Relaxed structures from a DFT study of B on Si's site next to P on Si's site in SiO2 (P3221)

They can include metastable forms, forms that only their symmetry keeps from distorting, and reference structures, such as a clean host or a free molecule. Many lattices were held, and may come from another functional. Learned potentials proposed many of the starting structures, and made any amorphous part.

A supercell with the defect (1 B, 96 O, 1 P and 46 Si atoms, charge +1, net moment 1 μB), relaxed in HSE06:
144
Lattice="-12.2981 4.2602 0 -2.4596 -12.7805 0 7.3788 4.2602 10.8321" pbc="T T T"
Si -8.614 -6.265 0.005
Si -3.577 -6.34 0.022
Si -6.053 -2.019 0.012
Si -8.526 2.255 0.014
B -13.484 -6.392 0.12
O -4.602 -10.311 0.624
O -9.544 -1.716 0.641
O -11.994 2.487 0.615
O -12.104 -6.141 0.672
O -2.195 -5.955 0.738
O -4.617 -1.721 0.668
O -7.086 2.532 0.675
O -7.227 -6.042 0.757
O -2.086 -10.928 1.139
O -4.702 -6.746 1.096
O -12.012 -2.457 1.148
O -9.73 -6.732 1.151
O -7.089 -2.499 1.156
O -2.154 -2.503 1.158
O -9.538 1.746 1.16
O -4.623 1.748 1.153
Si -3.557 -10.758 1.77
P -11.117 -6.486 1.762
Si -6.112 -6.525 1.827
Si -1.148 -6.479 1.844
Si -8.542 -2.242 1.788
Si -3.6 -2.236 1.808
Si -10.993 2.022 1.788
Si -6.069 1.993 1.815
O -9.1 -3.636 2.398
O -4.136 -3.618 2.435
O -6.577 -7.915 2.485
O -1.655 -7.871 2.471
O -11.477 -7.777 2.505
O 0.782 -3.574 2.502
O -6.617 0.619 2.45
O -1.582 0.64 2.451
O -11.022 -5.349 2.798
O -3.531 -9.626 2.925
O 1.413 -1.052 2.885
O -5.995 -5.397 2.966
O -1.054 -5.382 3.012
O -8.476 -1.156 2.975
O -3.497 -1.11 2.952
O -5.987 3.102 2.984
Si -7.514 -8.543 3.638
Si -2.616 -8.496 3.609
Si -10.034 -4.237 3.551
Si -5.062 -4.244 3.594
Si -7.549 -0.003 3.612
Si -2.56 0.032 3.587
Si -9.99 4.283 3.649
Si -0.143 -4.227 3.65
O -10.977 -3.129 4.219
O -6.017 -3.11 4.221
O -3.509 1.174 4.209
O -8.466 -7.404 4.262
O -3.558 -7.366 4.265
O -1.118 -3.123 4.293
O -8.492 1.129 4.261
O 1.39 1.163 4.284
O -9.16 -4.954 4.68
O -9.024 3.628 4.748
O -1.69 -9.126 4.772
O 0.812 -4.863 4.786
O -4.125 -4.85 4.758
O -6.628 -0.622 4.783
O -1.674 -0.599 4.781
O -4.14 3.637 4.816
Si -8.57 -6.272 5.402
Si 1.285 -6.271 5.401
Si -3.634 -6.234 5.415
Si -6.095 -2.01 5.394
Si -1.193 -1.987 5.433
Si -8.549 2.235 5.431
Si -3.61 2.24 5.413
Si 1.297 2.295 5.44
O -9.545 -1.821 6.035
O -4.645 -1.756 6.039
O -2.186 -6.006 6.08
O -7.136 -5.948 6.059
O 0.273 -1.762 6.052
O -7.104 2.427 6.108
O -2.162 2.478 6.07
O 2.762 2.545 6.055
O 0.278 -6.757 6.558
O -4.666 -6.681 6.572
O -7.082 -2.551 6.553
O -2.195 -2.467 6.607
O 2.719 -2.489 6.583
O -4.622 1.701 6.55
O 0.309 1.788 6.604
O -7.104 6.019 6.57
Si -1.17 -6.518 7.221
Si -6.119 -6.441 7.217
Si -8.54 -2.32 7.191
Si 1.259 -2.255 7.222
Si -3.653 -2.187 7.227
Si -6.053 1.956 7.24
Si -1.154 2.018 7.236
Si 3.744 2.007 7.221
O -9.068 -3.688 7.847
O 3.199 0.617 7.816
O -1.671 -7.908 7.856
O 0.735 -3.618 7.898
O -6.525 0.576 7.94
O -1.634 0.639 7.911
O -4.162 4.957 7.866
O -4.205 -3.508 7.968
O -3.594 -1.034 8.344
O 3.869 -5.46 8.355
O -1.097 -5.413 8.397
O -6.044 -5.31 8.382
O 1.31 -1.127 8.37
O -5.957 3.103 8.368
O 3.819 3.095 8.406
O -1.114 3.153 8.378
Si 2.298 -8.536 9.03
Si -7.421 -0.168 9.044
Si 2.328 -0.051 8.996
Si -2.633 0.052 9.025
Si -5.076 4.286 9.013
Si -0.139 4.258 9.022
Si -0.174 -4.275 9.056
Si -5.094 -4.225 9.084
O 1.372 -7.379 9.655
O -1.143 -3.169 9.741
O -3.551 1.199 9.672
O -6.045 5.398 9.657
O -1.045 5.416 9.679
O 1.455 1.059 9.759
O 4.059 -3.382 9.927
O -6.07 -3.144 9.899
O 3.332 -0.808 10.001
O -6.386 -1 10.059
O -4.164 -4.877 10.221
O 0.784 -4.886 10.199
O -1.762 -0.638 10.203
O 0.795 3.592 10.151
O 5.701 3.643 10.191
O -4.132 3.699 10.185
Si 1.311 -6.275 10.831
Si -3.622 2.319 10.83
Si 6.214 2.254 10.821
